Relaxed structures: monolayer MoSSe (S side down) on TiS2

The learned potential PET-MAD placed the sheet on the contact. DFT then relaxed the sheet and the contact's outer planes.

The sheet on a slab of the contact (Mo21S97Se21Ti38), relaxed in r2SCAN+rVV10:
177
Lattice="-4.855 14.0151 0 -9.71 -11.2121 0 0 0 29.3151" pbc="T T F"
S -7.495 -7.967 7.147
S -10.306 -6.049 7.147
S -7.24 -4.573 7.147
S -4.174 -3.098 7.147
S -10.051 -2.656 7.147
S -6.984 -1.18 7.147
S -12.861 -0.738 7.147
S -3.918 0.295 7.147
S -9.795 0.738 7.147
S -0.852 1.77 7.147
S -6.729 2.213 7.147
S -12.606 2.655 7.147
S -3.663 3.688 7.147
S -9.54 4.131 7.147
S -6.473 5.606 7.147
S -3.407 7.081 7.147
S -9.284 7.524 7.147
S -6.218 8.999 7.147
S -5.962 12.392 7.147
Ti -8.603 -9.589 8.558
Ti -8.347 -6.196 8.558
Ti -5.281 -4.721 8.558
Ti -11.158 -4.278 8.558
Ti -8.092 -2.803 8.558
Ti -5.025 -1.328 8.558
Ti -10.902 -0.885 8.558
Ti -1.959 0.147 8.558
Ti -7.836 0.59 8.558
Ti -13.713 1.033 8.558
Ti -4.77 2.065 8.558
Ti -10.647 2.508 8.558
Ti -1.704 3.541 8.558
Ti -7.581 3.983 8.558
Ti -4.514 5.459 8.558
Ti -10.391 5.901 8.558
Ti -7.325 7.376 8.558
Ti -4.259 8.852 8.558
Ti -7.069 10.77 8.558
S -9.454 -7.819 9.965
S -6.388 -6.344 9.965
S -9.199 -4.426 9.965
S -6.133 -2.951 9.965
S -12.01 -2.508 9.965
S -3.066 -1.475 9.965
S -8.943 -1.033 9.965
S 0 0 9.965
S -5.877 0.443 9.965
S -11.754 0.885 9.965
S -2.811 1.918 9.965
S -8.688 2.36 9.965
S -5.622 3.836 9.965
S -11.499 4.278 9.965
S -2.555 5.311 9.965
S -8.432 5.754 9.965
S -5.366 7.229 9.965
S -8.177 9.147 9.965
S -5.111 10.622 9.965
S -7.49 -7.965 12.905
S -10.308 -6.045 12.905
S -7.234 -4.568 12.907
S -4.17 -3.098 12.904
S -10.046 -2.658 12.906
S -6.986 -1.175 12.906
S -12.862 -0.735 12.906
S -3.916 0.299 12.905
S -9.79 0.743 12.905
S -0.846 1.773 12.906
S -6.724 2.213 12.905
S -12.604 2.655 12.906
S -3.659 3.69 12.906
S -9.538 4.134 12.908
S -6.472 5.609 12.904
S -3.4 7.087 12.906
S -9.283 7.528 12.906
S -6.214 9 12.907
S -5.958 12.398 12.905
Ti -8.604 -9.587 14.311
Ti -8.344 -6.194 14.298
Ti -5.279 -4.721 14.322
Ti -11.157 -4.275 14.325
Ti -8.09 -2.799 14.326
Ti -5.021 -1.321 14.302
Ti -10.901 -0.882 14.294
Ti -1.955 0.146 14.314
Ti -7.831 0.591 14.321
Ti -13.708 1.039 14.321
Ti -4.771 2.07 14.321
Ti -10.645 2.51 14.32
Ti -1.698 3.546 14.321
Ti -7.578 3.986 14.31
Ti -4.51 5.46 14.301
Ti -10.386 5.905 14.32
Ti -7.323 7.383 14.314
Ti -4.256 8.852 14.325
Ti -7.07 10.774 14.309
S -9.705 -11.207 15.732
S -9.45 -7.81 15.725
S -6.385 -6.341 15.728
S -9.192 -4.434 15.721
S -6.126 -2.938 15.714
S -12.002 -2.499 15.727
S -3.064 -1.474 15.726
S -8.95 -1.031 15.723
S -5.875 0.443 15.73
S -11.748 0.885 15.727
S -2.804 1.918 15.709
S -8.676 2.367 15.72
S -5.622 3.838 15.725
S -11.501 4.275 15.716
S -2.56 5.317 15.727
S -8.432 5.763 15.722
S -5.356 7.226 15.72
S -8.174 9.145 15.728
S -5.115 10.628 15.712
S -9.506 -9.173 19
S -11.117 -6.366 19.001
S -7.89 -6.364 18.999
S -9.508 -3.553 19.005
S -6.271 -3.57 19.009
S -11.122 -0.76 18.998
S -7.878 -0.758 19.003
S -4.651 -0.759 18.999
S -1.413 -0.761 18.998
S -12.743 2.049 18.999
S -9.512 2.041 19.006
S -6.271 2.046 18.998
S -3.035 2.046 19.013
S -7.883 4.841 19.003
S -11.119 4.853 19.008
S -4.646 4.851 18.999
S -9.502 7.649 18.997
S -3.036 7.644 19
S -6.275 7.655 19.004
S -7.886 10.458 19
S -4.644 10.451 19.011
Mo -7.888 -8.233 20.523
Mo -9.504 -5.427 20.524
Mo -6.269 -5.435 20.524
Mo -11.127 -2.627 20.524
Mo -7.885 -2.627 20.526
Mo -4.652 -2.628 20.523
Mo -12.739 0.177 20.524
Mo -9.503 0.173 20.523
Mo -6.266 0.177 20.524
Mo -3.032 0.175 20.524
Mo -14.362 2.977 20.524
Mo -11.124 2.982 20.525
Mo -7.89 2.975 20.525
Mo -4.652 2.982 20.525
Mo -1.413 2.977 20.525
Mo -9.5 5.781 20.525
Mo -6.267 5.782 20.523
Mo -3.029 5.779 20.524
Mo -7.888 8.589 20.524
Mo -4.652 8.583 20.525
Mo -6.266 11.387 20.524
Se -9.505 -9.169 22.215
Se -11.12 -6.365 22.215
Se -7.888 -6.366 22.215
Se -9.507 -3.559 22.216
Se -6.268 -3.565 22.217
Se -11.123 -0.759 22.214
Se -7.884 -0.758 22.216
Se -4.65 -0.76 22.214
Se -1.414 -0.76 22.215
Se -12.742 2.045 22.215
Se -9.508 2.042 22.216
Se -6.269 2.045 22.215
Se -3.033 2.045 22.218
Se -7.884 4.845 22.216
Se -4.649 4.849 22.215
Se -11.123 4.85 22.217
Se -3.033 7.648 22.215
Se -9.504 7.65 22.215
Se -6.271 7.651 22.216
Se -7.887 10.456 22.215
Se -4.647 10.453 22.218
